Relaxed structures from a DFT study of HI adsorbed on β-Si3N4(0001) with 6.0 NH2 and 6.0 NH per nm²

They can include metastable forms and reference structures, such as a clean host or a free molecule. Learned potentials proposed many of the starting structures, and made any amorphous part.

A slab (H46IN69Si45), relaxed in r2SCAN+rVV10 with the first 60 atoms held:
161
Lattice="13.1581 0 0 -6.5791 11.3953 0 0 0 26" pbc="T T F"
H 10.907 0.976 5
H 6.859 1.361 5
H 1.971 1.461 5
H 4.328 4.775 5
H 0.28 5.159 5
H 8.55 5.26 5
H -2.251 8.573 5
H 6.859 8.957 5
H 1.971 9.058 5
H 4.546 1.866 5.36
H -0.657 2.727 5.36
H 9.268 3.005 5.359
H -2.033 5.664 5.36
H 5.922 6.525 5.36
H 2.689 6.803 5.359
H 4.546 9.463 5.36
H -0.657 10.323 5.36
H -3.89 10.602 5.359
N 8.772 0 6.197
Si 10.487 0.212 6.197
Si 7.731 1.379 6.197
Si 1.52 2.207 6.197
N -0.203 2.392 6.197
N 4.609 2.426 6.197
N 8.752 2.779 6.197
N 2.193 3.798 6.197
Si 3.908 4.011 6.197
Si 1.152 5.177 6.197
Si 8.099 6.006 6.197
N -1.97 6.225 6.197
N 6.376 6.191 6.197
N 2.173 6.577 6.197
N -4.386 7.597 6.197
Si -2.672 7.809 6.197
Si 7.731 8.975 6.197
Si 1.52 9.804 6.197
N -0.203 9.989 6.197
N 4.609 10.023 6.197
N -4.406 10.375 6.197
N 4.386 0 7.649
N 10.985 1.02 7.649
N 1.97 1.372 7.649
N 6.782 1.406 7.649
Si 5.059 1.591 7.649
Si -1.152 2.42 7.649
Si 9.251 3.586 7.649
N -2.193 3.799 7.649
N 4.406 4.818 7.649
N 0.203 5.205 7.649
N 8.549 5.171 7.649
Si -1.52 5.389 7.649
Si 5.427 6.218 7.649
Si 2.672 7.384 7.649
N 4.386 7.597 7.649
N -2.173 8.617 7.649
N 1.97 8.969 7.649
N 6.782 9.003 7.649
Si 5.059 9.188 7.649
Si -1.152 10.017 7.649
Si -3.908 11.183 7.649
N 8.771 0 9.135
Si 10.496 0.195 9.102
Si 7.743 1.389 9.084
Si 1.509 2.209 9.107
N -0.217 2.385 9.09
N 4.62 2.415 9.096
N 8.757 2.791 9.093
N 2.197 3.799 9.121
Si 3.914 4.002 9.103
Si 1.163 5.188 9.1
Si 8.084 6.009 9.101
N -1.959 6.213 9.09
N 6.359 6.189 9.096
N 2.183 6.593 9.097
N -4.386 7.596 9.121
Si -2.664 7.799 9.109
Si 7.739 8.985 9.103
Si 1.504 9.8 9.106
N -0.22 9.995 9.104
N 4.617 10.005 9.099
N -4.402 10.392 9.099
N 6.793 1.422 10.547
Si 5.061 1.577 10.546
Si -1.167 2.405 10.544
Si 9.255 3.617 10.543
Si -1.492 5.379 10.543
N 4.376 0.001 10.64
N 10.985 0.995 10.559
N 1.954 1.39 10.567
N -2.192 3.795 10.624
N 4.423 4.787 10.563
N 0.225 5.207 10.55
N 8.525 5.173 10.553
Si 5.423 6.201 10.564
Si 2.667 7.399 10.562
N -2.174 8.595 10.568
N 1.958 8.981 10.566
N 6.801 9.013 10.559
Si 5.083 9.175 10.56
Si -1.177 9.999 10.563
Si -3.925 11.207 10.56
N 4.388 7.59 10.654
Si 7.798 1.342 11.926
N -0.179 2.415 11.923
N 8.78 2.724 11.931
N -1.996 6.234 11.916
N 6.43 6.205 11.946
N 2.168 6.52 11.939
N 4.572 10.038 11.945
N -0.157 10.058 11.935
N -4.41 10.329 11.94
Si 10.506 0.216 12.031
Si 1.506 2.21 12.049
N 4.58 2.436 11.962
Si 3.89 4.025 12.027
Si 1.142 5.151 12.025
Si 8.131 6.014 12.024
Si -2.667 7.792 12.049
Si 7.733 8.958 12.027
Si 1.525 9.792 12.039
N -4.38 7.601 12.148
N 2.198 3.788 12.162
N 2.205 11.384 12.199
H 4.149 1.788 12.625
H 9.559 2.654 12.588
H -0.531 3.061 12.628
H -2.351 5.608 12.635
H 2.913 6.486 12.634
H 6.094 6.882 12.631
H 4.183 9.408 12.645
H -3.797 10.501 12.731
H -0.667 10.234 12.797
H 6.048 2.317 13.13
N 10.917 1.123 13.441
N 6.782 1.636 13.418
N 4.338 4.906 13.435
N 0.156 5.062 13.432
N 8.717 5.209 13.425
N 6.75 8.879 13.442
N 1.843 1.437 13.524
N -2.131 8.39 13.546
N 2.052 8.972 13.454
H 11.892 1.339 13.595
H 8.454 4.262 13.635
H 5.305 5.157 13.572
H -0.493 5.801 13.65
H 1.765 8.011 13.575
H 6.104 9.634 13.617
H 1.57 0.479 13.675
H -1.139 8.406 13.734
H 6.231 0.865 13.876
H -2.57 9.128 14.082
H 2.593 1.68 14.155
H 7.351 2.037 14.159
H 10.488 0.782 14.291
H 3.898 4.609 14.295
H 0.604 4.693 14.258
H 8.85 5.773 14.251
H 7.253 8.629 14.283
H 1.956 9.494 14.314
I 4.621 0.022 15.384

A slab (H46IN69Si45), relaxed in r2SCAN+rVV10 with the first 60 atoms held:
161
Lattice="13.1581 0 0 -6.5791 11.3953 0 0 0 26" pbc="T T F"
H 10.907 0.976 5
H 6.859 1.361 5
H 1.971 1.461 5
H 4.328 4.775 5
H 0.28 5.159 5
H 8.55 5.26 5
H -2.251 8.573 5
H 6.859 8.957 5
H 1.971 9.058 5
H 4.546 1.866 5.36
H -0.657 2.727 5.36
H 9.268 3.005 5.359
H -2.033 5.664 5.36
H 5.922 6.525 5.36
H 2.689 6.803 5.359
H 4.546 9.463 5.36
H -0.657 10.323 5.36
H -3.89 10.602 5.359
N 8.772 0 6.197
Si 10.487 0.212 6.197
Si 7.731 1.379 6.197
Si 1.52 2.207 6.197
N -0.203 2.392 6.197
N 4.609 2.426 6.197
N 8.752 2.779 6.197
N 2.193 3.798 6.197
Si 3.908 4.011 6.197
Si 1.152 5.177 6.197
Si 8.099 6.006 6.197
N -1.97 6.225 6.197
N 6.376 6.191 6.197
N 2.173 6.577 6.197
N -4.386 7.597 6.197
Si -2.672 7.809 6.197
Si 7.731 8.975 6.197
Si 1.52 9.804 6.197
N -0.203 9.989 6.197
N 4.609 10.023 6.197
N -4.406 10.375 6.197
N 4.386 0 7.649
N 10.985 1.02 7.649
N 1.97 1.372 7.649
N 6.782 1.406 7.649
Si 5.059 1.591 7.649
Si -1.152 2.42 7.649
Si 9.251 3.586 7.649
N -2.193 3.799 7.649
N 4.406 4.818 7.649
N 0.203 5.205 7.649
N 8.549 5.171 7.649
Si -1.52 5.389 7.649
Si 5.427 6.218 7.649
Si 2.672 7.384 7.649
N 4.386 7.597 7.649
N -2.173 8.617 7.649
N 1.97 8.969 7.649
N 6.782 9.003 7.649
Si 5.059 9.188 7.649
Si -1.152 10.017 7.649
Si -3.908 11.183 7.649
N 8.77 0.001 9.126
Si 10.491 0.203 9.102
Si 7.739 1.39 9.102
Si 1.502 2.206 9.104
N -0.22 2.394 9.096
N 4.617 2.413 9.096
N 8.757 2.794 9.095
N 2.195 3.797 9.132
Si 3.912 3.996 9.088
Si 1.156 5.189 9.105
Si 8.087 6.005 9.103
N -1.964 6.21 9.093
N 6.36 6.193 9.095
N 2.187 6.586 9.102
N 8.77 7.595 9.127
Si -2.667 7.796 9.102
Si 7.738 8.987 9.102
Si 1.506 9.804 9.107
N -0.22 9.986 9.095
N 4.618 10.014 9.092
N -4.401 10.39 9.095
Si 5.079 1.572 10.55
N 4.421 4.804 10.549
Si 5.415 6.228 10.546
N 10.989 1.004 10.554
N 1.949 1.377 10.561
N 6.793 1.422 10.555
Si -1.169 2.411 10.559
Si 9.239 3.599 10.562
N 10.957 3.799 10.647
N 0.214 5.208 10.556
N 8.51 5.17 10.563
Si -1.506 5.384 10.556
Si 2.665 7.406 10.565
N 4.387 7.607 10.642
N -2.179 8.598 10.555
N 1.955 8.977 10.561
N 6.795 9.015 10.556
Si 5.076 9.196 10.554
Si -1.165 9.995 10.557
Si -3.915 11.197 10.559
N -2.195 11.389 10.646
N -0.169 2.419 11.944
N 4.55 2.435 11.938
N 8.741 2.724 11.942
Si 3.847 3.98 11.938
N -2.033 6.25 11.928
N 2.185 6.506 11.934
N -0.162 9.995 11.935
N 4.568 10.056 11.937
N -4.41 10.331 11.946
Si 10.476 0.231 12.021
Si 7.722 1.352 12.021
Si 1.517 2.197 12.03
Si 1.122 5.171 12.039
Si 8.114 6.009 12.027
N 6.395 6.236 11.965
Si -2.689 7.823 12.022
Si 7.721 8.971 12.024
Si 1.532 9.803 12.035
N 8.774 -0.001 12.161
N 2.18 3.797 12.173
N 8.759 7.599 12.174
H 4.08 1.8 12.589
H 9.502 2.672 12.621
H -0.499 3.097 12.635
H -2.418 5.618 12.628
H 6.139 7.036 12.558
H 4.156 9.418 12.618
H -3.655 10.285 12.63
H -0.516 10.638 12.641
H 2.629 6.79 12.803
H 5.434 5.264 13.104
N 10.896 1.135 13.427
N 6.722 1.252 13.42
N 2.11 1.401 13.44
N 4.574 4.754 13.424
N 0.128 5.083 13.433
N 8.654 5.175 13.429
N -2.257 8.72 13.43
N 6.709 8.867 13.414
H -0.542 5.833 13.531
N 2.091 9.026 13.452
H 1.807 0.453 13.611
H 11.868 1.351 13.593
H 6.001 1.936 13.575
H 8.392 4.21 13.561
H -1.276 8.885 13.6
H 6.026 9.589 13.581
H 1.749 8.152 13.829
H 3.964 5.397 14.002
H 4.853 4.029 14.081
H 2.351 9.625 14.222
H 10.431 0.854 14.278
H 7.168 0.963 14.278
H 2.05 1.962 14.281
H 0.688 5.034 14.284
H 8.636 5.695 14.295
H -2.719 8.417 14.277
H 7.155 8.572 14.271
I 2.742 6.309 15.778

A slab (H46IN69Si45), relaxed in r2SCAN+rVV10 with the first 60 atoms held:
161
Lattice="13.1581 0 0 -6.5791 11.3953 0 0 0 26" pbc="T T F"
H 10.907 0.976 5
H 6.859 1.361 5
H 1.971 1.461 5
H 4.328 4.775 5
H 0.28 5.159 5
H 8.55 5.26 5
H -2.251 8.573 5
H 6.859 8.957 5
H 1.971 9.058 5
H 4.546 1.866 5.36
H -0.657 2.727 5.36
H 9.268 3.005 5.359
H -2.033 5.664 5.36
H 5.922 6.525 5.36
H 2.689 6.803 5.359
H 4.546 9.463 5.36
H -0.657 10.323 5.36
H -3.89 10.602 5.359
N 8.772 0 6.197
Si 10.487 0.212 6.197
Si 7.731 1.379 6.197
Si 1.52 2.207 6.197
N -0.203 2.392 6.197
N 4.609 2.426 6.197
N 8.752 2.779 6.197
N 2.193 3.798 6.197
Si 3.908 4.011 6.197
Si 1.152 5.177 6.197
Si 8.099 6.006 6.197
N -1.97 6.225 6.197
N 6.376 6.191 6.197
N 2.173 6.577 6.197
N -4.386 7.597 6.197
Si -2.672 7.809 6.197
Si 7.731 8.975 6.197
Si 1.52 9.804 6.197
N -0.203 9.989 6.197
N 4.609 10.023 6.197
N -4.406 10.375 6.197
N 4.386 0 7.649
N 10.985 1.02 7.649
N 1.97 1.372 7.649
N 6.782 1.406 7.649
Si 5.059 1.591 7.649
Si -1.152 2.42 7.649
Si 9.251 3.586 7.649
N -2.193 3.799 7.649
N 4.406 4.818 7.649
N 0.203 5.205 7.649
N 8.549 5.171 7.649
Si -1.52 5.389 7.649
Si 5.427 6.218 7.649
Si 2.672 7.384 7.649
N 4.386 7.597 7.649
N -2.173 8.617 7.649
N 1.97 8.969 7.649
N 6.782 9.003 7.649
Si 5.059 9.188 7.649
Si -1.152 10.017 7.649
Si -3.908 11.183 7.649
Si 10.491 0.199 9.102
Si 7.738 1.39 9.102
Si 1.506 2.207 9.107
N -0.22 2.389 9.095
N 4.618 2.417 9.092
N 8.758 2.793 9.095
N 2.191 3.799 9.125
Si 3.912 4.001 9.102
Si 1.159 5.189 9.102
Si 8.082 6.004 9.104
N -1.962 6.211 9.096
N 6.359 6.192 9.096
N 2.177 6.592 9.095
N -4.384 7.596 9.133
Si -2.667 7.794 9.088
Si 7.735 8.987 9.106
Si 1.508 9.803 9.103
N -0.219 9.991 9.095
N 4.615 10.009 9.094
N -4.393 10.385 9.102
N 2.191 11.393 9.128
Si -1.501 5.37 10.55
N -2.158 8.602 10.55
Si -1.165 10.026 10.546
N 4.386 0.01 10.642
N 10.979 1.001 10.555
N 1.954 1.381 10.561
N 6.795 1.418 10.556
Si 5.076 1.599 10.555
Si -1.165 2.398 10.557
Si 9.243 3.601 10.559
N 10.963 3.792 10.646
N 4.41 4.802 10.554
N 0.214 5.22 10.555
N 8.528 5.175 10.561
Si 5.41 6.209 10.559
Si 2.66 7.398 10.561
N 4.378 7.597 10.646
N 1.932 8.968 10.562
N 6.793 9.006 10.556
Si 5.073 9.182 10.556
Si -3.915 11.204 10.565
N -0.162 2.398 11.935
N 4.568 2.459 11.938
N 8.748 2.734 11.946
N -2.029 6.232 11.938
N 6.41 6.218 11.944
N 2.162 6.523 11.942
Si -2.732 7.777 11.938
N 4.547 10.048 11.928
N -4.396 10.305 11.934
Si 10.469 0.226 12.022
Si 7.721 1.374 12.024
Si 1.532 2.206 12.035
Si 3.897 4.03 12.021
Si 1.143 5.151 12.021
Si 8.096 5.995 12.03
Si 7.701 8.968 12.04
Si 1.535 9.807 12.027
N -0.184 10.034 11.964
N 8.759 0.002 12.174
N 2.195 3.798 12.16
N 8.759 7.595 12.173
H 4.156 1.821 12.618
H 9.503 2.688 12.63
H -0.516 3.041 12.641
H -2.497 5.597 12.588
H 2.923 6.47 12.62
H 6.081 6.896 12.634
H 4.162 9.416 12.629
H -0.44 10.833 12.558
H -3.952 10.588 12.803
H -1.139 9.055 13.104
N 10.9 1.123 13.43
N 6.709 1.269 13.414
N 4.317 4.934 13.427
N 0.143 5.051 13.42
N 8.688 5.199 13.441
N -2.001 8.548 13.425
N 6.708 8.88 13.435
N 2.074 8.972 13.429
N 2.091 1.431 13.453
H 6.035 9.629 13.53
H 11.882 1.288 13.6
H 6.025 1.991 13.582
H 8.387 4.251 13.61
H 5.288 5.149 13.594
H -0.576 5.738 13.573
H 1.811 8.007 13.558
H 1.75 0.558 13.832
H -2.609 9.194 14.003
H -1.727 7.821 14.082
H 2.354 2.031 14.221
H 10.44 0.82 14.277
H 7.155 0.973 14.271
H 3.851 4.654 14.278
H 0.591 4.766 14.279
H 8.625 5.759 14.282
H 7.269 8.839 14.286
H 2.054 9.491 14.295
I -3.837 10.117 15.778

A slab (H46IN69Si45), relaxed in r2SCAN+rVV10 with the first 60 atoms held:
161
Lattice="13.1581 0 0 -6.5791 11.3953 0 0 0 26" pbc="T T F"
H 10.907 0.976 5
H 6.859 1.361 5
H 1.971 1.461 5
H 4.328 4.775 5
H 0.28 5.159 5
H 8.55 5.26 5
H -2.251 8.573 5
H 6.859 8.957 5
H 1.971 9.058 5
H 4.546 1.866 5.36
H -0.657 2.727 5.36
H 9.268 3.005 5.359
H -2.033 5.664 5.36
H 5.922 6.525 5.36
H 2.689 6.803 5.359
H 4.546 9.463 5.36
H -0.657 10.323 5.36
H -3.89 10.602 5.359
N 8.772 0 6.197
Si 10.487 0.212 6.197
Si 7.731 1.379 6.197
Si 1.52 2.207 6.197
N -0.203 2.392 6.197
N 4.609 2.426 6.197
N 8.752 2.779 6.197
N 2.193 3.798 6.197
Si 3.908 4.011 6.197
Si 1.152 5.177 6.197
Si 8.099 6.006 6.197
N -1.97 6.225 6.197
N 6.376 6.191 6.197
N 2.173 6.577 6.197
N -4.386 7.597 6.197
Si -2.672 7.809 6.197
Si 7.731 8.975 6.197
Si 1.52 9.804 6.197
N -0.203 9.989 6.197
N 4.609 10.023 6.197
N -4.406 10.375 6.197
N 4.386 0 7.649
N 10.985 1.02 7.649
N 1.97 1.372 7.649
N 6.782 1.406 7.649
Si 5.059 1.591 7.649
Si -1.152 2.42 7.649
Si 9.251 3.586 7.649
N -2.193 3.799 7.649
N 4.406 4.818 7.649
N 0.203 5.205 7.649
N 8.549 5.171 7.649
Si -1.52 5.389 7.649
Si 5.427 6.218 7.649
Si 2.672 7.384 7.649
N 4.386 7.597 7.649
N -2.173 8.617 7.649
N 1.97 8.969 7.649
N 6.782 9.003 7.649
Si 5.059 9.188 7.649
Si -1.152 10.017 7.649
Si -3.908 11.183 7.649
N 8.772 0 9.131
Si 10.493 0.2 9.102
Si 7.738 1.391 9.102
Si 1.506 2.208 9.101
N -0.219 2.392 9.095
N 4.617 2.413 9.096
N 8.76 2.793 9.095
N 2.193 3.799 9.132
Si 3.914 3.999 9.103
Si 1.159 5.189 9.102
Si 8.085 6.007 9.102
N -1.962 6.212 9.095
N 6.359 6.189 9.095
N 2.181 6.59 9.095
N -4.386 7.597 9.13
Si -2.665 7.797 9.102
Si 7.738 8.987 9.102
Si 1.506 9.805 9.102
N -0.219 9.988 9.095
N 4.617 10.01 9.095
N -4.399 10.389 9.095
N 10.99 1.003 10.556
N 1.954 1.376 10.556
N 6.795 1.421 10.556
Si 5.076 1.586 10.557
Si -1.166 2.41 10.555
Si 9.245 3.603 10.556
N -2.194 3.8 10.647
N 4.411 4.8 10.559
N 0.216 5.219 10.557
N 8.531 5.176 10.557
Si -1.504 5.387 10.557
Si 5.416 6.206 10.558
Si 2.668 7.4 10.557
N 4.386 7.597 10.649
N -2.168 8.599 10.556
N 1.952 8.973 10.556
N 6.795 9.018 10.557
Si 5.075 9.184 10.557
Si -1.163 10.003 10.557
Si -3.911 11.197 10.556
N 4.386 -0.001 10.65
N -0.159 2.425 11.936
N 4.557 2.451 11.937
N 8.753 2.727 11.937
N 6.421 6.218 11.939
N -2.016 6.252 11.939
N 2.176 6.523 11.939
N -0.157 10.016 11.938
N 4.562 10.05 11.938
N -4.406 10.325 11.94
Si 10.476 0.228 12.02
Si 7.725 1.364 12.019
Si 1.535 2.213 12.011
Si 3.897 4.025 12.022
Si 1.144 5.163 12.02
Si 8.116 6.008 12.02
Si -2.681 7.824 12.021
Si 7.723 8.96 12.02
Si 1.537 9.806 12.02
N 8.772 0 12.183
N 2.192 3.799 12.184
N -4.386 7.598 12.182
H 4.167 1.819 12.633
H 9.507 2.686 12.622
H -0.496 3.107 12.615
H -2.432 5.619 12.622
H 2.93 6.481 12.623
H 6.081 6.894 12.623
H 4.145 9.417 12.621
H -3.646 10.272 12.618
H -0.497 10.694 12.619
N 10.915 1.131 13.426
N 6.724 1.295 13.422
N 2.053 1.366 13.442
N 4.338 4.922 13.432
N 0.144 5.092 13.429
N 8.678 5.177 13.427
N -2.248 8.733 13.421
N 6.724 8.894 13.429
N 2.098 8.975 13.428
H 1.691 0.422 13.515
H 11.894 1.341 13.56
H 6.064 2.042 13.582
H 8.362 4.228 13.566
H 5.318 5.127 13.562
H -0.524 5.838 13.561
H 1.783 8.025 13.564
H -1.275 8.955 13.574
H 6.053 9.637 13.56
H 10.482 0.814 14.282
H 7.187 1.022 14.276
H 1.821 1.892 14.277
H 3.916 4.584 14.287
H 0.645 4.891 14.284
H 8.623 5.715 14.281
H -2.714 8.472 14.278
H 7.22 8.688 14.285
H 2.036 9.511 14.282
I 3.958 0.406 15.91
H 4.552 0.049 17.378

A slab (H46IN69Si45), relaxed in r2SCAN+rVV10 with the first 60 atoms held:
161
Lattice="13.1581 0 0 -6.5791 11.3953 0 0 0 26" pbc="T T F"
H 10.907 0.976 5
H 6.859 1.361 5
H 1.971 1.461 5
H 4.328 4.775 5
H 0.28 5.159 5
H 8.55 5.26 5
H -2.251 8.573 5
H 6.859 8.957 5
H 1.971 9.058 5
H 4.546 1.866 5.36
H -0.657 2.727 5.36
H 9.268 3.005 5.359
H -2.033 5.664 5.36
H 5.922 6.525 5.36
H 2.689 6.803 5.359
H 4.546 9.463 5.36
H -0.657 10.323 5.36
H -3.89 10.602 5.359
N 8.772 0 6.197
Si 10.487 0.212 6.197
Si 7.731 1.379 6.197
Si 1.52 2.207 6.197
N -0.203 2.392 6.197
N 4.609 2.426 6.197
N 8.752 2.779 6.197
N 2.193 3.798 6.197
Si 3.908 4.011 6.197
Si 1.152 5.177 6.197
Si 8.099 6.006 6.197
N -1.97 6.225 6.197
N 6.376 6.191 6.197
N 2.173 6.577 6.197
N -4.386 7.597 6.197
Si -2.672 7.809 6.197
Si 7.731 8.975 6.197
Si 1.52 9.804 6.197
N -0.203 9.989 6.197
N 4.609 10.023 6.197
N -4.406 10.375 6.197
N 4.386 0 7.649
N 10.985 1.02 7.649
N 1.97 1.372 7.649
N 6.782 1.406 7.649
Si 5.059 1.591 7.649
Si -1.152 2.42 7.649
Si 9.251 3.586 7.649
N -2.193 3.799 7.649
N 4.406 4.818 7.649
N 0.203 5.205 7.649
N 8.549 5.171 7.649
Si -1.52 5.389 7.649
Si 5.427 6.218 7.649
Si 2.672 7.384 7.649
N 4.386 7.597 7.649
N -2.173 8.617 7.649
N 1.97 8.969 7.649
N 6.782 9.003 7.649
Si 5.059 9.188 7.649
Si -1.152 10.017 7.649
Si -3.908 11.183 7.649
N 8.773 0.003 9.129
Si 10.494 0.202 9.102
Si 7.738 1.392 9.102
Si 1.506 2.208 9.101
N -0.219 2.391 9.094
N 4.62 2.414 9.096
N 8.76 2.793 9.095
N 2.193 3.797 9.123
Si 3.913 3.999 9.101
Si 1.158 5.184 9.101
Si 8.085 6.006 9.102
N -1.961 6.211 9.096
N 6.359 6.19 9.095
N 2.18 6.589 9.097
N -4.386 7.597 9.13
Si -2.664 7.797 9.102
Si 7.74 8.988 9.101
Si 1.507 9.809 9.099
N -0.218 9.989 9.095
N 4.617 10.011 9.095
N -4.398 10.39 9.095
Si 2.667 7.407 10.549
N 10.991 1.002 10.557
N 1.953 1.379 10.554
N 6.797 1.417 10.559
Si 5.077 1.589 10.559
Si -1.161 2.409 10.557
Si 9.247 3.601 10.557
N 4.404 4.803 10.555
N 0.216 5.205 10.555
N 8.533 5.175 10.556
Si -1.501 5.385 10.557
Si 5.414 6.204 10.557
N -2.168 8.6 10.556
N 1.962 8.985 10.554
N 6.796 9.015 10.555
Si 5.078 9.184 10.555
Si -1.166 10.006 10.555
Si -3.913 11.202 10.557
N 4.386 0.003 10.651
N -2.193 3.798 10.651
N 4.386 7.599 10.653
N -0.155 2.415 11.938
N 4.576 2.458 11.943
N 8.753 2.725 11.939
N 6.427 6.225 11.934
N -2.006 6.253 11.941
N 2.138 6.541 11.924
N -0.159 10.013 11.937
N 4.566 10.052 11.938
N -4.408 10.322 11.936
Si 10.48 0.23 12.021
Si 7.723 1.363 12.024
Si 1.542 2.21 12.023
Si 3.893 4.02 12.023
Si 1.137 5.159 12.024
Si 8.121 6.007 12.018
Si -2.677 7.824 12.021
Si 7.727 8.958 12.017
Si 1.534 9.812 12.014
N 8.777 0 12.186
N 2.191 3.806 12.164
N -4.382 7.596 12.183
H 4.163 1.827 12.63
H 9.507 2.687 12.623
H -0.501 3.078 12.63
H -2.415 5.621 12.628
H 6.094 6.902 12.619
H 4.195 9.414 12.637
H -3.658 10.289 12.625
H -0.496 10.693 12.619
H 2.647 6.829 12.747
N 10.92 1.127 13.43
N 6.726 1.284 13.432
N 2.11 1.384 13.419
N 0.174 5.097 13.45
N 8.675 5.175 13.428
N -2.246 8.728 13.429
N 6.724 8.887 13.428
N 2.05 8.97 13.45
N 4.442 4.739 13.504
H 5.44 4.924 13.489
H 1.801 0.439 13.587
H 11.899 1.328 13.577
H 6.049 2.017 13.588
H 8.365 4.223 13.563
H -0.506 5.821 13.625
H -1.272 8.953 13.569
H 6.091 9.66 13.576
H 1.501 8.161 13.707
H 3.991 5.603 13.776
H 2.12 9.589 14.248
H 10.466 0.837 14.284
H 7.212 1.044 14.285
H 2.173 1.927 14.268
H 0.649 4.794 14.289
H 8.611 5.709 14.283
H -2.685 8.419 14.284
H 7.23 8.666 14.275
I 3.438 3.757 16.173
H 2.843 3.351 17.641

A slab (H46IN69Si45), relaxed in r2SCAN+rVV10 with the first 60 atoms held:
161
Lattice="13.1581 0 0 -6.5791 11.3953 0 0 0 26" pbc="T T F"
H 10.907 0.976 5
H 6.859 1.361 5
H 1.971 1.461 5
H 4.328 4.775 5
H 0.28 5.159 5
H 8.55 5.26 5
H -2.251 8.573 5
H 6.859 8.957 5
H 1.971 9.058 5
H 4.546 1.866 5.36
H -0.657 2.727 5.36
H 9.268 3.005 5.359
H -2.033 5.664 5.36
H 5.922 6.525 5.36
H 2.689 6.803 5.359
H 4.546 9.463 5.36
H -0.657 10.323 5.36
H -3.89 10.602 5.359
N 8.772 0 6.197
Si 10.487 0.212 6.197
Si 7.731 1.379 6.197
Si 1.52 2.207 6.197
N -0.203 2.392 6.197
N 4.609 2.426 6.197
N 8.752 2.779 6.197
N 2.193 3.798 6.197
Si 3.908 4.011 6.197
Si 1.152 5.177 6.197
Si 8.099 6.006 6.197
N -1.97 6.225 6.197
N 6.376 6.191 6.197
N 2.173 6.577 6.197
N -4.386 7.597 6.197
Si -2.672 7.809 6.197
Si 7.731 8.975 6.197
Si 1.52 9.804 6.197
N -0.203 9.989 6.197
N 4.609 10.023 6.197
N -4.406 10.375 6.197
N 4.386 0 7.649
N 10.985 1.02 7.649
N 1.97 1.372 7.649
N 6.782 1.406 7.649
Si 5.059 1.591 7.649
Si -1.152 2.42 7.649
Si 9.251 3.586 7.649
N -2.193 3.799 7.649
N 4.406 4.818 7.649
N 0.203 5.205 7.649
N 8.549 5.171 7.649
Si -1.52 5.389 7.649
Si 5.427 6.218 7.649
Si 2.672 7.384 7.649
N 4.386 7.597 7.649
N -2.173 8.617 7.649
N 1.97 8.969 7.649
N 6.782 9.003 7.649
Si 5.059 9.188 7.649
Si -1.152 10.017 7.649
Si -3.908 11.183 7.649
N 8.774 0 9.127
Si 10.495 0.2 9.104
Si 7.742 1.392 9.1
Si 1.504 2.209 9.103
N -0.221 2.389 9.098
N 4.617 2.417 9.092
N 8.76 2.796 9.097
N 2.191 3.797 9.124
Si 3.91 4.002 9.101
Si 1.158 5.188 9.105
Si 8.081 6.003 9.107
N -1.957 6.214 9.1
N 6.358 6.19 9.095
N 2.178 6.59 9.095
N -4.385 7.595 9.125
Si -2.669 7.794 9.085
Si 7.733 8.981 9.103
Si 1.511 9.805 9.102
N -0.217 9.99 9.092
N 4.618 10.009 9.097
N -4.396 10.383 9.1
Si 5.08 1.596 10.55
N -2.178 8.617 10.537
Si -1.162 10.022 10.543
N 4.388 0.01 10.641
N 10.985 1.002 10.558
N 1.959 1.382 10.56
N 6.796 1.411 10.552
Si -1.169 2.407 10.559
Si 9.242 3.612 10.563
N 4.405 4.801 10.553
N 0.22 5.212 10.561
N 8.529 5.183 10.562
Si -1.495 5.385 10.563
Si 5.411 6.206 10.556
Si 2.66 7.396 10.561
N 4.378 7.596 10.65
N 1.94 8.969 10.559
N 6.792 8.994 10.555
Si 5.073 9.18 10.559
Si -3.911 11.202 10.553
N -2.194 3.804 10.656
N -0.165 2.406 11.943
N 4.571 2.461 11.933
N 8.745 2.728 11.936
N 6.413 6.202 11.933
N -1.987 6.28 11.945
N 2.158 6.527 11.942
Si -2.733 7.797 11.937
N 4.568 10.052 11.94
N -4.411 10.318 11.93
Si 10.473 0.227 12.026
Si 7.729 1.366 12.015
Si 1.529 2.22 12.017
Si 3.899 4.034 12.024
Si 1.136 5.16 12.041
Si 7.706 8.963 12.033
Si 1.538 9.799 12.026
N -0.175 10.027 11.953
Si 8.102 5.986 12.052
N 2.199 3.796 12.168
N 8.758 7.597 12.166
N 2.186 11.389 12.173
H 9.482 2.712 12.639
H -0.495 3.098 12.618
H 2.897 6.515 12.643
H 4.173 9.42 12.635
H -0.442 10.809 12.56
H 4.26 1.821 12.657
H -2.31 5.667 12.693
H 6.042 6.812 12.657
H -4.205 10.843 12.773
H -1.161 9.016 13.19
N 10.887 1.13 13.43
N 6.718 1.278 13.42
N 4.333 4.914 13.438
N 0.164 5.028 13.444
N -2.111 8.665 13.41
N 2.076 8.971 13.435
N 2.006 1.361 13.462
N 8.607 5.203 13.464
N 6.765 8.921 13.461
H 11.843 1.402 13.59
H 6.119 2.07 13.602
H 5.307 5.082 13.643
H 1.746 8.031 13.6
H 8.39 4.242 13.662
H -2.684 9.469 13.655
H 6.066 9.618 13.654
H 1.308 0.729 13.837
H -0.493 5.724 13.771
H 2.299 1.977 14.209
H 0.613 4.61 14.247
H 9.059 5.681 14.237
H 10.414 0.884 14.287
H 7.215 1.014 14.261
H 3.806 4.708 14.274
H -2.091 8.009 14.251
H 7.188 8.533 14.291
H 2.049 9.515 14.287
I -2.159 6.5 15.975
